Relaxed structures: amorphous SiO2/HfO2 with an oxide layer of 75% Mg and 25% Cs

Each slab has the added oxide between SiO2 below and HfO2 above. Learned potentials melted, quenched and relaxed it. DFT then relaxed only its middle, for up to 12 steps.

A slab (Cs2Hf24Mg6O103Si24), relaxed in r2SCAN:
159
Lattice="10.5 0 0 0 10.5 0 0 0 29" pbc="T T F"
O 1.267 0.123 5.443
O 0.49 7.967 5.548
O 6.557 0.323 5.638
O 2.345 2.781 5.615
O 9.202 10.196 5.684
O 3.813 0.568 5.755
O 9.549 5.747 5.936
O 5.148 8.707 6.044
Si 0.176 9.542 6.016
Si 2.338 1.19 6.073
O 1.743 5.409 6.101
O 7.135 4.186 6.261
O 4.388 4.452 6.329
Si 0.481 6.482 6.334
Si 5.132 10.328 6.301
O 7.004 6.656 6.357
Si 2.765 4.144 6.471
Si 8.097 5.47 6.637
Si 7.849 10.387 6.569
Si 6.256 7.944 6.976
Si 5.749 4.013 7.152
O 7.51 8.94 7.239
O 0.181 9.492 7.63
O 1.971 1.234 7.656
O 5.652 2.505 7.706
O 7.8 0.941 7.83
O 5.297 0.058 7.926
O 0.517 6.892 7.908
O 2.685 3.723 8.041
O 8.501 5.274 8.212
O 5.387 7.601 8.306
Si 6.307 1.23 8.478
O 5.978 4.854 8.542
Si 0.326 8.301 8.698
Si 2.272 2.344 8.786
Si 5.741 6.322 9.296
O 1.639 8.718 9.541
O 1.058 2.864 9.749
O 9.584 8.149 9.72
O 3.365 1.719 9.802
Si 8.303 5.413 9.79
O 7.197 6.588 9.974
O 6.444 1.242 10.07
O 4.744 6.173 10.568
O 7.87 4.06 10.687
O 9.621 5.629 10.745
O 8.614 10.302 10.697
Si 1.762 8.94 11.133
Si 9.321 8.919 11.134
Si 7.167 0.321 11.215
Si 1.182 3.353 11.299
Si 3.239 1.257 11.372
O 6.295 9.461 11.521
O 2.701 10.204 11.475
O 1.808 4.845 11.551
O 2.329 7.558 11.716
Si 9.064 4.434 11.795
O 0.285 9.206 11.78
O 10.206 3.286 11.949
O 2.079 2.23 12.059
O 4.552 1.435 12.193
Si 5.066 5.895 12.15
O 8.415 8.161 12.273
O 7.397 1.213 12.522
Mg 6.041 2.603 12.491
Si 2.142 6.152 12.501
O 5.534 4.434 12.554
Si 6.838 8.484 12.728
O 5.991 7.077 12.812
O 3.678 5.92 13.043
O 8.639 4.941 13.219
O 1.142 6.333 13.72
O 6.705 9.213 14.138
Mg 9.807 6.032 14.201
Mg 4.422 4.067 14.281
Mg 7.043 0.654 14.402
O 5.82 2.397 14.476
Cs 3.527 10.189 14.537
Cs 0.4 2.653 15.168
O 2.869 4.515 15.458
Mg 5.287 6.796 15.56
O 5.454 4.825 15.799
Mg 1.892 6.398 15.809
O 3.563 7.691 15.809
O 8.002 1.443 15.89
O 10.407 5.816 15.968
Hf 6.756 3.196 16.112
O 8.438 4.319 16.252
Si 9.381 5.306 17.135
O 4.931 2.589 17.276
Hf 3.721 4.401 17.261
O 5.598 7.042 17.41
O 0.527 7.711 17.625
O 4.923 9.989 17.647
O 7.632 9.694 17.747
O 2.489 9.911 17.712
O 2.461 2.837 17.759
O 2.722 6.171 17.753
O 8.361 6.46 17.752
Hf 3.821 8.128 17.847
Hf 8.562 1.082 17.87
O 7.366 2.752 17.969
O 10.154 2.236 18.141
Hf 3.673 1.078 18.166
O 10.068 10.168 18.194
Hf 9.13 8.314 18.301
O 10.399 4.884 18.395
O 5.041 4.744 18.887
Hf 1.057 3.014 19.218
Hf 6.416 6.401 19.162
Hf 1.152 6.461 19.193
Hf 1.155 9.651 19.239
Hf 6.226 9.808 19.254
Hf 6.083 3.063 19.374
O 5.081 8.103 19.524
O 4.978 1.197 19.61
O 2.454 8.068 19.639
O 7.615 0.975 19.726
O 2.091 1.112 19.664
O 7.606 8.097 19.731
O 2.12 4.66 19.782
O 7.402 4.651 19.802
O 10.313 8.071 19.895
O 1.131 2.865 21.385
O 6.377 2.87 21.39
O 1.123 6.368 21.389
O 6.375 6.364 21.376
O 1.124 9.859 21.391
O 6.377 9.86 21.384
O 3.655 2.863 21.584
O 8.904 2.867 21.579
O 3.649 6.364 21.577
O 8.902 6.367 21.588
O 3.652 9.862 21.579
O 8.903 9.868 21.592
Hf 2.54 1.113 21.87
Hf 7.791 1.117 21.874
Hf 2.539 4.614 21.868
Hf 7.788 4.617 21.869
Hf 2.534 8.114 21.873
Hf 7.79 8.116 21.869
Hf 5.123 2.864 22.973
Hf 10.375 2.866 22.968
Hf 5.125 6.363 22.96
Hf 10.373 6.365 22.976
Hf 5.123 9.861 22.966
Hf 10.375 9.865 22.978
O 1.168 1.116 23.341
O 6.417 1.113 23.342
O 1.168 4.617 23.341
O 6.417 4.62 23.341
O 6.416 8.11 23.337
O 3.977 1.112 23.397
O 9.228 1.122 23.402
O 3.977 4.615 23.394
O 9.226 4.614 23.398
O 1.167 8.116 23.351
O 3.976 8.114 23.393
O 9.225 8.117 23.403

A slab (Cs2Hf24Mg6O103Si24), relaxed in r2SCAN:
159
Lattice="10.5 0 0 0 10.5 0 0 0 29" pbc="T T F"
O 7.506 3.908 5.292
O 5.923 6.235 5.482
O 10.264 2.8 5.569
Si 8.931 3.667 6.078
O 4.933 3.802 6.125
Si 6.281 4.722 6.053
O 3.517 6.931 6.111
O 5.306 8.948 6.124
O 1.143 0.468 6.199
O 2.437 2.69 6.206
Si 5.055 7.336 6.347
O 4.754 1.205 6.417
O 9.44 5.187 6.388
Si 0.943 2.064 6.485
O 1.452 8.335 6.606
Si 3.985 2.627 6.754
O 1.377 5.684 6.931
Si 2.263 7.018 7.114
Si 4.836 10.209 7.082
Si 1.723 9.815 7.184
O 8.547 2.899 7.461
O 6.855 5.044 7.542
O 3.308 9.922 7.51
Si 10.419 5.594 7.609
O 5.298 7.05 7.935
O 0.447 2.175 8.054
O 3.798 2.827 8.359
O 10.167 6.987 8.386
O 5.816 10.239 8.388
Si 6.586 6.3 8.527
Si 9.658 3 8.639
O 7.691 7.498 8.592
O 1.031 9.946 8.606
O 2.628 7.058 8.694
O 10.247 4.505 8.791
Si 9.08 7.497 9.489
O 5.984 2.123 9.695
Si 5.567 0.516 9.809
Si 4.381 2.491 9.787
O 6.094 5.717 9.974
O 9.595 8.98 9.975
O 3.981 0.919 10.114
O 9.213 2.496 10.123
Si 0.656 9.425 10.078
Si 2.45 6.883 10.247
O 1.893 5.402 10.667
O 9.01 6.52 10.698
O 1.499 8.121 10.694
O 3.917 3.662 10.776
O 3.917 7.052 10.966
O 1.004 0.118 11.086
Si 5.41 6.471 11.232
O 6.121 10.358 11.163
Si 2.484 4.082 11.426
O 1.601 2.746 11.493
O 6.482 7.614 11.627
Si 8.999 2.547 11.767
O 7.618 1.752 12.126
Si 1.14 1.294 12.186
Mg 8.408 5.703 12.194
O 8.987 3.974 12.442
Si 6.875 0.406 12.502
O 5.359 5.482 12.512
O 10.096 1.635 12.584
O 2.841 4.639 12.92
O 7.783 9.618 12.911
Si 7.005 8.164 13.067
O 1.987 0.853 13.45
O 4.913 3.17 13.541
Si 4.367 4.685 13.532
O 8.133 7.06 13.608
Cs 2.476 7.832 13.609
O 5.926 0.732 13.852
O 5.818 8.304 14.087
Si 5.387 2.113 14.661
O 4.202 5.416 14.937
Mg 2.679 0.347 15.178
Cs 0.587 3.526 15.174
Mg 5.762 9.674 15.444
O 10.314 8.188 15.534
O 4.139 1.626 15.572
O 6.54 2.744 15.555
Hf 8.155 7.288 15.676
O 3.747 9.243 15.764
O 7.758 9.199 15.856
Hf 9.56 10.192 15.941
O 6.612 6.259 16.083
O 0.973 0.385 16.239
O 8.878 1.47 16.357
Hf 4.906 5.568 16.824
Hf 7.726 2.862 17.204
O 9.168 6.61 17.283
Hf 0.516 7.434 17.316
Mg 3.677 2.166 17.442
O 3.487 4.101 17.36
O 1.467 5.756 17.519
O 5.68 10.155 17.487
O 6.104 4.267 17.748
Hf 3.915 9.027 17.713
O 9.052 4.128 17.797
O 9.786 9.641 17.825
O 3.04 0.381 17.915
O 4.694 7.131 18.114
O 1.976 8.565 18.203
Hf 1.17 0.474 18.289
O 1.496 2.454 18.421
O 7.069 2.087 18.899
Hf 2.092 4.326 18.853
O 4.559 2.056 19.225
Hf 9.086 5.603 19.188
Hf 5.793 0.462 19.281
O 10.448 7.357 19.351
O 7.785 7.397 19.451
Hf 5.691 3.662 19.571
Hf 9.079 8.908 19.599
O 4.438 9.443 19.804
O 3.921 4.692 19.949
O 0.397 4.829 19.929
Mg 5.831 7.551 19.893
O 7.416 4.741 20.034
O 0.5 9.908 20.021
O 7.456 10.026 20.008
Mg 1.678 8.026 20.099
O 2.213 1.014 21.626
O 5.714 1.018 21.626
O 9.214 1.013 21.627
O 2.212 6.261 21.61
O 5.71 6.265 21.61
O 9.216 6.262 21.613
O 2.213 3.732 21.811
O 5.715 3.736 21.813
O 9.217 3.732 21.809
O 2.212 8.987 21.817
O 5.715 8.99 21.821
O 9.213 8.986 21.817
Hf 0.466 4.849 22.092
Hf 3.963 4.848 22.092
Hf 7.467 4.848 22.09
Hf 0.463 10.101 22.109
Hf 3.963 10.101 22.108
Hf 7.465 10.102 22.111
Hf 2.214 2.264 23.209
Hf 5.715 2.266 23.208
Hf 9.216 2.266 23.208
Hf 2.212 7.507 23.199
Hf 5.713 7.508 23.199
Hf 9.213 7.51 23.201
O 0.467 0.967 23.585
O 3.965 0.966 23.584
O 7.465 0.969 23.585
O 0.464 3.411 23.627
O 3.963 3.409 23.625
O 7.467 3.411 23.623
O 0.467 6.212 23.569
O 3.962 6.211 23.567
O 7.462 6.214 23.563
O 0.461 8.654 23.631
O 3.962 8.652 23.629
O 7.464 8.654 23.632

A slab (Cs2Hf24Mg6O103Si24), relaxed in r2SCAN:
159
Lattice="10.5 0 0 0 10.5 0 0 0 29" pbc="T T F"
O 0.204 5.249 5.445
O 2.096 7.242 5.578
O 9.776 2.42 5.7
O 7.091 1.838 5.845
O 10 7.893 5.801
O 7.37 8.236 5.783
O 4.869 7.239 5.914
O 8.949 10.359 5.909
Si 0.604 6.722 6.066
Si 8.625 1.405 6.332
Si 10.411 3.842 6.282
O 4.255 3.054 6.45
Si 3.409 7.758 6.423
Si 8.78 8.806 6.382
O 3.461 9.398 6.447
Si 6.324 7.329 6.636
Si 5.748 2.313 6.733
O 7.015 5.874 6.825
O 1.421 3.504 6.865
O 9.135 4.276 7.195
O 5.224 0.851 7.254
O 2.651 1.291 7.441
Si 2.862 2.906 7.372
Si 3.783 0.12 7.479
O 6.499 3.457 7.605
Si 7.624 4.631 7.649
O 0.657 6.54 7.683
O 3.221 7.095 7.901
O 8.755 1.414 7.975
O 8.639 8.682 8.03
O 6.136 8.044 8.099
Si 1.826 6.92 8.724
O 3.176 3.6 8.83
O 3.758 9.966 8.94
Si 7.291 8.768 8.99
O 7.843 4.937 9.213
O 7.026 10.352 9.237
Si 8.014 1.194 9.416
O 1.611 8.346 9.484
O 2.084 5.652 9.698
O 7.294 2.549 10.02
O 5.202 4.015 10.029
Si 3.559 4.652 10.122
Si 2.749 9.365 10.053
Si 6.767 4.158 10.225
O 7.433 7.856 10.34
O 9.074 0.792 10.563
O 1.996 0.124 10.731
Cs 10.441 4.017 10.701
O 4.22 6.086 10.709
O 3.776 8.667 11.08
O 3.021 3.857 11.48
O 7.055 5.229 11.46
Si 7.107 6.875 11.631
Cs 5.405 0.794 11.682
Si 4.174 7.249 11.797
Si 9.156 1.114 12.173
Si 1.713 0.481 12.294
O 5.731 7.414 12.296
O 0.252 1.127 12.487
O 8.504 2.494 12.578
O 2.826 1.572 12.747
O 8.324 7.1 12.688
Si 2.873 3.207 12.957
O 3.158 7.091 13.037
O 8.442 10.41 13.013
O 1.854 9.641 13.135
O 1.559 3.643 13.697
O 9.624 4.901 13.666
O 4.182 3.51 13.923
Si 9.161 6.41 13.872
O 0.114 7.173 14.148
Mg 8.688 3.303 14.306
O 6.136 10.474 14.35
Mg 1.025 5.263 14.373
Hf 2.092 8.144 14.367
Si 7.706 0.022 14.475
O 8.402 1.411 15.238
O 8.436 6.548 15.341
Si 4.476 3.078 15.466
O 2.317 6.272 15.496
O 8.373 9.407 15.459
Mg 4.725 0.065 15.629
O 6.023 2.715 15.627
O 3.295 9.156 15.644
O 0.701 9.285 15.746
O 3.572 1.718 15.816
Mg 9.733 8 15.912
Mg 9.909 0.254 15.982
O 8.591 3.917 16.227
O 3.875 3.997 16.727
Hf 7.526 2.401 17.041
Hf 7.745 5.846 17.14
O 6.079 0.427 17.157
O 0.908 0.916 17.207
O 6.231 7.289 17.201
O 0.842 7.311 17.305
Hf 2.061 9.303 17.287
Mg 7.372 9.28 17.332
O 1.323 4.042 17.377
Hf 2.408 5.898 17.423
Hf 2.514 2.269 17.514
O 6.601 4.216 17.566
O 8.773 0.198 17.748
O 8.728 7.85 17.722
O 3.282 7.841 18.03
O 3.299 0.217 18.061
O 9.136 2.558 18.584
O 9.155 5.549 18.59
O 3.906 5.619 18.8
Hf 5.12 7.388 18.822
Hf 5.117 0.643 18.871
Hf 10.227 0.777 18.88
O 3.901 2.46 18.922
Hf 10.44 4.026 18.867
Hf 5.158 4.081 18.879
Hf 10.221 7.371 18.91
O 0.719 9.325 19.16
O 6.403 2.229 19.267
O 6.049 9.267 19.294
O 1.15 2.314 19.379
O 1.118 5.805 19.369
O 6.367 5.841 19.441
O 5.148 0.547 21.004
O 10.4 0.548 21.002
O 5.148 4.047 21.005
O 10.399 4.046 21
O 5.149 7.546 21.001
O 10.398 7.553 21.002
O 7.677 0.545 21.202
O 2.428 0.551 21.197
O 7.675 4.044 21.199
O 2.427 4.05 21.199
O 7.676 7.548 21.2
O 2.426 7.552 21.194
Hf 1.313 2.3 21.485
Hf 6.561 2.294 21.488
Hf 1.313 5.802 21.482
Hf 6.562 5.796 21.487
Hf 1.31 9.302 21.483
Hf 6.562 9.297 21.488
Hf 3.896 0.548 22.588
Hf 9.15 0.546 22.59
Hf 3.899 4.049 22.59
Hf 9.149 4.045 22.586
Hf 3.896 7.55 22.585
Hf 9.149 7.549 22.588
O 2.751 2.301 23.014
O 5.193 2.297 22.962
O 8.002 2.297 23.015
O 10.444 2.3 22.958
O 2.753 5.802 23.009
O 5.195 5.801 22.961
O 8.005 5.796 23.01
O 10.445 5.801 22.955
O 2.746 9.301 23.013
O 5.187 9.297 22.956
O 7.998 9.297 23.021
O 10.44 9.302 22.958

A slab (Cs2Hf24Mg6O103Si24), relaxed in r2SCAN:
159
Lattice="10.5 0 0 0 10.5 0 0 0 29" pbc="T T F"
O 7.592 0.254 5.375
O 5.003 0.852 5.365
O 8.409 8.034 5.38
O 10.147 10.115 5.601
O 2.281 0.068 5.651
O 4.732 4.597 5.815
O 7.334 5.437 5.752
O 6.743 2.852 5.92
Si 8.635 9.6 5.902
Si 6.46 1.243 6.035
O 3.147 2.494 6.118
O 2.041 4.934 6.088
Si 3.574 0.929 6.163
O 9.927 5.965 6.185
Si 8.407 6.592 6.21
Si 6.264 4.363 6.37
Si 3.355 4.049 6.503
Si 0.918 10.482 6.549
Si 0.693 5.272 6.956
O 0.814 1.424 7.272
O 8.428 9.501 7.512
O 3.861 0.274 7.639
O 6.341 0.931 7.628
O 0.218 3.897 7.621
O 7.872 6.981 7.703
O 5.873 8.886 7.819
O 0.94 9.397 7.753
O 6.105 4.55 8.002
O 3.555 4.084 8.129
O 1.153 6.205 8.184
Si 7.405 8.448 8.207
Si 5.293 10.36 8.28
Si 0.314 2.493 8.362
O 9.287 2.164 8.755
Si 4.897 4.13 9.042
Si 1.158 9.02 9.3
O 1.382 2.712 9.553
Si 1.31 6.683 9.683
O 2.455 7.924 9.721
O 0.118 7.836 9.839
O 7.609 8.411 9.813
O 5.066 2.808 9.936
O 5.227 10.391 9.91
O 4.687 5.368 10.086
O 1.491 10.232 10.253
Si 9.016 2.567 10.365
O 7.516 3.095 10.57
O 9.905 3.949 10.617
O 1.553 5.391 10.615
Si 1.018 3.837 10.732
Si 6.081 2.88 11.216
O 9.486 1.401 11.327
Si 7.33 8.048 11.362
Mg 0.876 1.114 11.486
O 6.386 6.743 11.488
Mg 2.734 9.244 11.485
Si 5.485 10.473 11.543
Si 5.205 5.66 11.596
O 1.545 2.955 11.95
O 6.007 1.468 11.986
O 6.627 9.392 11.963
O 5.695 4.178 12.146
O 8.633 7.691 12.258
O 4.143 10.208 12.36
O 4.094 6.319 12.559
O 2.053 7.922 12.927
O 1.572 10.465 12.911
Si 2.799 6.508 13.549
O 1.9 5.248 13.628
Mg 1.15 3.54 13.695
Si 9.123 7.62 13.807
Si 1.274 9.156 13.773
O 10.229 8.808 13.951
O 9.718 3.596 14.113
Cs 8.312 0.899 14.323
O 9.822 6.241 14.297
Mg 3.148 0.63 14.383
O 7.916 8.002 14.814
O 2.07 2.271 14.87
Si 9.457 4.816 15.087
O 3.223 6.949 15.058
O 2.061 9.434 15.159
O 8.023 5.223 15.765
O 4.477 0.686 15.854
Cs 4.825 4.18 16.184
O 10.436 4.326 16.425
Hf 2.228 7.881 16.496
O 10.37 1.065 16.601
Hf 1.128 2.433 16.584
Hf 7.649 7.095 16.553
O 0.372 7.587 16.881
O 5.819 6.99 17.114
Hf 4.252 0.695 17.73
O 2.746 2.042 17.741
O 3.096 6.606 17.909
O 8.233 8.693 17.884
O 3.075 9.258 17.885
O 8.318 2.681 18.112
O 8.526 6.109 18.196
Mg 9.672 1.012 18.433
Hf 9.666 4.196 18.383
Hf 4.685 7.884 18.527
O 5.605 9.684 18.55
O 5.592 1.854 18.592
Hf 10.036 7.724 18.708
O 0.454 2.744 18.781
O 0.447 5.652 18.958
O 0.203 9.833 18.954
O 6.103 4.445 19.391
Hf 7.029 2.64 19.594
Hf 7.316 9.342 19.609
Mg 2.281 2.525 19.713
Hf 2.214 6.035 19.717
Hf 1.978 9.5 19.748
Hf 7.248 5.915 19.813
O 6.096 7.569 19.886
O 8.18 0.675 19.964
O 3.079 0.669 20.101
O 0.986 7.741 20.064
O 3.055 4.303 20.161
O 8.596 4.301 20.21
O 3.436 7.806 20.186
O 8.608 7.785 20.253
O 2.066 2.498 21.831
O 7.315 2.502 21.842
O 2.064 6.002 21.835
O 7.311 6.004 21.848
O 2.062 9.493 21.831
O 7.309 9.497 21.843
O 4.595 2.497 22.032
O 9.842 2.499 22.036
O 4.594 5.998 22.029
O 9.84 5.999 22.035
O 4.591 9.495 22.037
O 9.838 9.495 22.04
Hf 3.482 0.746 22.314
Hf 8.73 0.747 22.325
Hf 3.48 4.247 22.313
Hf 8.728 4.248 22.328
Hf 3.477 7.746 22.316
Hf 8.724 7.747 22.33
Hf 0.82 2.495 23.419
Hf 6.065 2.496 23.425
Hf 0.815 5.996 23.421
Hf 6.059 5.997 23.429
Hf 0.818 9.493 23.421
Hf 6.063 9.495 23.429
O 2.113 0.744 23.785
O 4.918 0.748 23.848
O 7.36 0.749 23.797
O 10.173 0.747 23.848
O 2.113 4.243 23.788
O 4.916 4.249 23.845
O 7.359 4.244 23.803
O 10.172 4.249 23.85
O 2.113 7.749 23.795
O 4.916 7.743 23.848
O 7.359 7.751 23.808
O 10.171 7.744 23.852

A slab (Cs2Hf24Mg6O103Si24), relaxed in r2SCAN:
159
Lattice="10.5 0 0 0 10.5 0 0 0 29" pbc="T T F"
O 1.678 7.81 5.444
O 2.26 10.498 5.677
O 1.025 2.388 5.887
O 1.518 5.007 5.942
O 9.948 6.637 5.909
O 4.038 8.484 6.096
O 7.526 5.428 6.215
Si 1.042 6.544 6.226
Si 2.509 8.99 6.202
O 3.497 2.172 6.542
Si 2.102 1.363 6.552
O 5.747 3.474 6.617
O 9.637 4.157 6.635
O 5.216 6.1 6.577
O 5.687 0.768 6.702
Si 0.705 3.779 6.662
Si 9.001 5.64 6.764
Si 6.244 4.941 7.063
Si 4.938 7.596 7.105
Si 4.978 2.168 7.157
O 6.199 8.6 7.377
O 1.365 6.654 7.825
O 2.074 9.091 7.755
Si 6.011 10.142 7.843
O 1.629 1.094 8.101
O 0.963 3.523 8.264
O 8.922 6.267 8.256
O 7.383 0.137 8.511
O 4.189 7.248 8.473
O 9.574 1.588 8.56
O 6.573 4.87 8.67
O 4.911 2.234 8.8
Si 1.471 7.997 8.75
Si 0.591 2.062 8.904
O 4.709 10.22 8.869
O 10.448 8.305 9.177
Si 8.236 1.189 9.379
Si 9.033 7.463 9.364
O 7.434 2.571 9.629
O 7.672 8.179 9.6
Si 4.607 0.998 9.864
Si 6.925 4.033 10.022
Si 3.842 6.988 10.015
O 2.27 7.562 10.123
O 3.689 5.378 10.251
O 3.12 0.938 10.446
O 0.884 2.162 10.5
O 8.683 0.572 10.783
O 9.541 6.781 10.775
Mg 6.434 8.899 10.857
O 8.087 4.646 10.965
O 5.658 0.818 11.05
O 5.636 3.8 11.103
O 4.826 7.691 11.072
Si 2.199 1.831 11.405
Si 4.112 4.464 11.53
O 3.122 3.164 11.752
Mg 0.761 7.108 11.775
Si 8.95 5.711 11.864
Si 8.459 0.006 12.292
Mg 6.063 2.195 12.349
O 7.587 9.205 12.332
O 1.256 8.778 12.448
O 10.335 5.426 12.601
O 1.78 0.999 12.729
O 4.246 5.346 12.823
O 7.84 6.407 12.819
Mg 4.628 7.213 13.025
O 9.871 0.027 13.053
O 7.609 1.211 13.081
Si 0.945 10.122 13.215
O 4 8.823 13.97
Si 7.737 6.987 14.336
O 6.143 2.591 14.446
O 6.238 7.683 14.362
Si 7.04 1.182 14.653
O 8.86 8.021 14.843
O 1.123 9.941 14.838
O 6.037 10.39 14.812
Si 5.284 8.93 14.955
Cs 0.18 3.82 15.086
O 7.728 5.64 15.268
O 8.238 1.265 15.668
Mg 2.696 8.944 15.835
Hf 6.38 4.274 15.874
O 4.769 5.278 15.954
Hf 10.204 8.896 16.018
O 1.237 7.628 16.239
O 4.621 8.514 16.36
Cs 4.155 1.504 16.668
O 6.666 2.822 17.264
O 2.223 10.198 17.454
O 9.813 10.304 17.484
O 9.591 7.785 17.625
O 6.654 10.476 17.63
O 9.889 2.433 17.654
O 2.687 5.184 17.663
O 6.564 5.226 17.719
Hf 4.602 6.416 17.689
Hf 8.119 1.367 17.801
O 9.896 5.293 17.833
Mg 0.846 1.111 18.083
Hf 1.142 6.55 18.069
O 6.2 7.607 18.229
Hf 8.064 6.581 18.328
O 3.125 7.596 18.343
O 1.388 2.778 19.064
O 4.568 2.889 19.144
Hf 6.342 3.821 19.244
Hf 9.969 3.79 19.188
Hf 2.662 9.343 19.215
Hf 6.428 9.375 19.202
Hf 2.904 4.009 19.316
Hf 9.784 9.201 19.301
O 8.077 2.765 19.397
O 0.951 8.024 19.416
O 4.659 5.439 19.588
O 4.546 10.098 19.624
O 8.181 0.113 19.674
O 8.144 8.049 19.677
O 0.976 0.047 19.757
O 1.117 5.272 19.771
O 8.102 5.269 19.785
O 2.843 4.13 21.391
O 6.346 4.13 21.392
O 9.846 4.131 21.394
O 2.845 9.38 21.38
O 6.342 9.382 21.38
O 9.845 9.385 21.378
O 2.844 1.406 21.574
O 6.344 1.407 21.578
O 9.844 1.411 21.576
O 2.845 6.654 21.585
O 6.346 6.654 21.584
O 9.845 6.657 21.574
Hf 1.094 0.291 21.862
Hf 4.593 0.29 21.86
Hf 8.095 0.293 21.861
Hf 1.094 5.539 21.875
Hf 4.595 5.54 21.876
Hf 8.095 5.539 21.876
Hf 2.845 2.872 22.97
Hf 6.345 2.872 22.972
Hf 9.845 2.873 22.974
Hf 2.845 8.128 22.967
Hf 6.346 8.129 22.966
Hf 9.845 8.127 22.961
O 1.096 4.165 23.347
O 4.593 4.165 23.345
O 8.094 4.165 23.348
O 1.093 9.418 23.332
O 4.593 9.419 23.334
O 8.091 9.418 23.33
O 1.094 1.723 23.393
O 4.593 1.723 23.39
O 8.094 1.723 23.394
O 1.09 6.978 23.396
O 4.595 6.979 23.399
O 8.098 6.979 23.396

A slab (Cs2Hf24Mg6O103Si24), relaxed in r2SCAN:
159
Lattice="10.5 0 0 0 10.5 0 0 0 29" pbc="T T F"
O 0.426 2.668 5.335
O 5.72 2.302 5.4
O 3.056 2.138 5.457
O 8.345 2.953 5.488
O 6.562 4.777 5.966
Si 6.883 3.196 6.095
Si 4.426 1.811 6.248
Si 9.728 3.36 6.196
Si 1.737 2.535 6.291
O 10.031 4.957 6.321
O 4.343 6.039 6.29
O 3.531 8.483 6.368
O 1.696 6.511 6.469
O 4.562 0.267 6.625
Si 3.181 6.99 6.87
Si 5.746 5.693 7.015
O 1.871 3.975 7.059
Si 0.891 5.282 7.161
O 1.403 1.349 7.367
O 6.633 6.939 7.503
Si 4.098 9.515 7.491
O 4.299 2.592 7.671
O 6.863 2.815 7.69
O 9.836 2.84 7.75
O 9.449 0.381 8.225
Si 0.095 1.511 8.323
O 5.412 4.876 8.376
O 5.341 8.984 8.38
Si 5.512 3.273 8.49
O 3.284 7.019 8.505
O 7.892 8.933 8.552
O 2.936 9.624 8.643
O 0.522 5.616 8.699
Si 6.588 8.017 8.707
O 10.364 8.307 8.887
Si 9.276 9.489 9.076
Si 0.117 6.862 9.645
O 0.622 1.804 9.81
O 5.389 2.867 10.041
O 6.389 7.376 10.137
Mg 3.059 6.425 10.212
O 9.129 6.564 10.24
Si 2.837 9.843 10.222
O 3.062 0.916 10.535
O 1.266 9.572 10.553
O 6.886 0.783 10.695
O 1.245 6.875 10.8
O 9.22 9.918 10.861
Si 1.788 1.87 10.962
O 4.58 5.592 11.138
O 3.666 8.825 11.217
Si 6.055 2.074 11.278
O 2.279 3.285 11.441
O 9.311 4.187 11.427
Si 5.898 6.494 11.391
Si 8.803 5.74 11.592
Si 8.005 0.343 11.838
Si 0.371 10.051 11.795
O 7.208 5.706 11.892
O 7.063 3.071 12.036
Mg 4.038 3.836 11.99
O 9.087 1.557 12.072
O 1.044 0.989 12.179
O 4.9 1.898 12.427
Si 8.637 3.075 12.405
O 5.597 7.593 12.546
Mg 0.919 7.223 12.716
Si 4.224 8.423 12.747
O 9.561 6.419 12.827
O 0.209 9.043 12.975
O 3.13 7.257 13.241
O 7.186 10.474 13.163
O 1.475 5.548 13.738
O 3.958 4.531 13.791
O 4.461 9.623 13.761
O 9.024 3.506 13.895
Mg 10.174 5.101 14.084
Si 3.008 5.821 14.143
Hf 5.512 0.932 14.211
Cs 1.374 2.397 14.811
Cs 7.717 7.907 14.758
O 6.452 2.492 15.025
O 3.944 1.242 15.379
Mg 5.141 3.977 15.38
Mg 7.954 3.902 15.519
O 6.58 5.301 15.724
O 3.261 6.121 15.708
O 9.796 5.224 15.892
O 8.824 9.256 17.317
O 4.679 9.404 17.285
O 4.715 4.198 17.36
O 1.388 7.065 17.43
O 1.436 10.086 17.38
Hf 3.441 0.363 17.521
O 8.041 3.977 17.476
O 1.514 4.443 17.478
O 4.952 6.779 17.627
Hf 10.026 0.217 17.746
Hf 6.666 5.667 17.696
Hf 10.3 5.8 17.669
Hf 3.159 5.857 17.674
O 8.43 6.651 17.672
O 8.105 1.202 17.901
O 5.322 1.339 17.917
O 10.386 2.113 18.51
Si 6.694 0.85 18.635
O 3.018 2.057 18.676
Hf 1.466 8.462 18.946
Hf 4.885 3.16 19.032
Hf 8.438 8.241 18.985
Hf 4.927 8.337 18.956
Hf 8.52 3.043 19.052
Hf 1.489 3.286 19.053
O 3.115 7.289 19.232
O 10.266 7.34 19.307
O 6.668 7.352 19.275
O 6.669 9.899 19.343
O 10.119 4.516 19.405
O 3.178 9.846 19.402
O 3.211 4.539 19.488
O 6.516 4.561 19.46
O 10.185 9.909 19.483
O 6.717 2.087 19.693
O 1.414 3.465 21.128
O 4.916 3.466 21.125
O 8.424 3.463 21.128
O 1.413 8.717 21.117
O 4.915 8.718 21.118
O 8.419 8.712 21.12
O 1.413 0.744 21.311
O 4.918 0.744 21.314
O 8.417 0.74 21.309
O 1.412 5.991 21.32
O 4.913 5.99 21.321
O 8.416 5.99 21.32
Hf 3.161 4.876 21.61
Hf 6.664 4.878 21.612
Hf 10.164 4.873 21.615
Hf 3.163 10.129 21.598
Hf 6.666 10.127 21.601
Hf 10.165 10.123 21.598
Hf 1.413 2.208 22.707
Hf 4.917 2.212 22.706
Hf 8.417 2.205 22.707
Hf 1.412 7.465 22.703
Hf 4.912 7.466 22.704
Hf 8.415 7.463 22.706
O 3.164 1.062 23.126
O 6.669 1.062 23.13
O 10.163 1.057 23.128
O 3.166 3.503 23.081
O 6.664 3.504 23.081
O 10.165 3.5 23.09
O 3.161 6.316 23.134
O 6.664 6.318 23.134
O 10.162 6.314 23.137
O 3.161 8.757 23.07
O 6.66 8.758 23.076
O 10.164 8.755 23.076
